Relaxed structures: P63/mmc NiSb(10-10) on C2/m Hf2Te(001)

3 cells of NiSb(10-10) on 2 of Hf2Te(001), with [1-210] along [010]; the film is strained by −1.0% and −4.6% in the plane and +2.9% along its normal. The learned potential PET-MAD placed the film on the substrate, for up to three pairs of terminations. DFT then relaxed up to 6 Å on each side of the interface, with the rest of the substrate held and the rest of the film rigid, and the same atoms of each slab alone.

The interface (32 Hf, 24 Ni, 24 Sb and 16 Te atoms), relaxed in r2SCAN+rVV10:
96
Lattice="3.7347 0 0 0 15.1567 0 0 0 46.08" pbc="T T F"
Te 0 2.062 6.733
Te 1.868 9.641 6.733
Hf 1.865 4.18 7.129
Hf 3.733 11.758 7.129
Te 0.002 6.34 7.415
Te 1.869 13.918 7.415
Hf 1.867 1.331 8.948
Hf 0 8.909 8.948
Hf 3.734 3.804 9.392
Hf 1.866 11.383 9.392
Hf 1.868 6.261 9.746
Hf 0 13.84 9.746
Hf 0 1.228 11.305
Hf 1.867 8.806 11.305
Hf 1.867 3.679 11.706
Hf 0 11.257 11.706
Hf 0 6.121 12.112
Hf 1.867 13.699 12.112
Te 1.867 1.16 13.566
Te 0 8.738 13.566
Hf 0 3.266 14.278
Te 1.867 5.481 14.254
Hf 1.867 10.844 14.278
Te 0 13.06 14.254
Te 0 1.948 16.849
Hf 1.867 4.164 16.825
Te 1.867 9.527 16.849
Hf 0 11.743 16.825
Te 0 6.27 17.537
Te 1.867 13.848 17.537
Hf 1.867 1.309 18.991
Hf 0 8.887 18.991
Hf 0 3.751 19.397
Hf 1.867 11.329 19.397
Hf 1.867 6.202 19.798
Hf 0 13.78 19.798
Hf 0 1.289 21.365
Hf 1.868 8.853 21.373
Hf 1.867 3.743 21.62
Hf 0.001 11.304 21.793
Hf 0 6.147 22.133
Hf 1.868 13.821 22.141
Te 1.868 1.42 23.608
Te 0.001 8.764 23.64
Te 1.869 5.122 24.142
Te 0.001 13.154 24.254
Hf 1.869 10.907 24.472
Hf 0.003 3.143 25.718
Sb 0.003 0.416 26.575
Sb 0.003 10.67 26.712
Sb 0.003 5.884 26.75
Ni 1.871 1.946 27.582
Ni 1.871 4.387 27.775
Ni 1.87 9.463 27.91
Ni 1.87 11.958 27.86
Ni 1.87 14.54 27.917
Ni 1.87 6.934 27.997
Sb 0.003 3.11 28.95
Sb 0.003 8.219 29.049
Sb 0.003 13.236 28.967
Sb 1.871 0.667 30.045
Sb 1.871 5.603 30.1
Sb 1.871 10.736 30.117
Ni 0.004 1.879 31.265
Ni 0.003 4.392 31.294
Ni 0.004 6.911 31.307
Ni 0.003 9.46 31.319
Ni 0.003 11.998 31.302
Ni 0.003 14.519 31.273
Sb 1.871 3.141 32.507
Sb 1.871 8.193 32.507
Sb 1.871 13.246 32.507
Sb 0.004 0.615 33.567
Sb 0.004 5.667 33.567
Sb 0.004 10.72 33.567
Ni 1.871 1.873 34.77
Ni 1.871 4.411 34.77
Ni 1.871 6.925 34.77
Ni 1.871 9.464 34.77
Ni 1.871 11.977 34.77
Ni 1.871 14.516 34.77
Sb 0.005 3.141 35.937
Sb 0.005 8.194 35.937
Sb 0.005 13.246 35.937
Sb 1.872 0.615 37.102
Sb 1.872 5.668 37.102
Sb 1.872 10.72 37.102
Ni 0.003 1.906 38.145
Ni 0.004 4.375 38.147
Ni 0.003 6.958 38.145
Ni 0.004 9.427 38.147
Ni 0.003 12.011 38.145
Ni 0.004 14.479 38.147
Sb 1.873 3.14 39.419
Sb 1.873 8.192 39.419
Sb 1.873 13.245 39.419

The strained slab of P63/mmc NiSb(10-10) alone (24 Ni and 24 Sb atoms), relaxed in r2SCAN+rVV10:
48
Lattice="3.7347 0 0 0 15.1567 0 0 0 25.92" pbc="T T F"
Sb 0.005 0.584 6.611
Sb 0.005 5.637 6.611
Sb 0.005 10.689 6.611
Ni 1.873 1.815 7.829
Ni 1.872 4.406 7.829
Ni 1.873 6.867 7.83
Ni 1.872 9.458 7.829
Ni 1.873 11.919 7.829
Ni 1.873 14.511 7.83
Sb 0.005 3.111 8.872
Sb 0.005 8.163 8.872
Sb 0.005 13.215 8.871
Sb 1.873 0.584 10.061
Sb 1.873 5.636 10.061
Sb 1.873 10.689 10.06
Ni 0.005 1.853 11.223
Ni 0.005 4.369 11.223
Ni 0.005 6.905 11.223
Ni 0.005 9.421 11.223
Ni 0.005 11.957 11.223
Ni 0.005 14.473 11.223
Sb 1.873 3.111 12.429
Sb 1.873 8.163 12.429
Sb 1.873 13.215 12.429
Sb 0.006 0.585 13.489
Sb 0.006 5.637 13.489
Sb 0.006 10.689 13.489
Ni 1.873 1.842 14.692
Ni 1.873 4.381 14.692
Ni 1.873 6.894 14.692
Ni 1.873 9.433 14.692
Ni 1.873 11.947 14.692
Ni 1.873 14.485 14.692
Sb 0.007 3.111 15.859
Sb 0.007 8.163 15.859
Sb 0.007 13.215 15.859
Sb 1.874 0.585 17.024
Sb 1.874 5.637 17.024
Sb 1.874 10.689 17.024
Ni 0.005 1.876 18.066
Ni 0.006 4.344 18.068
Ni 0.005 6.928 18.066
Ni 0.006 9.397 18.068
Ni 0.005 11.98 18.066
Ni 0.006 14.449 18.068
Sb 1.875 3.11 19.34
Sb 1.875 8.162 19.34
Sb 1.875 13.214 19.34
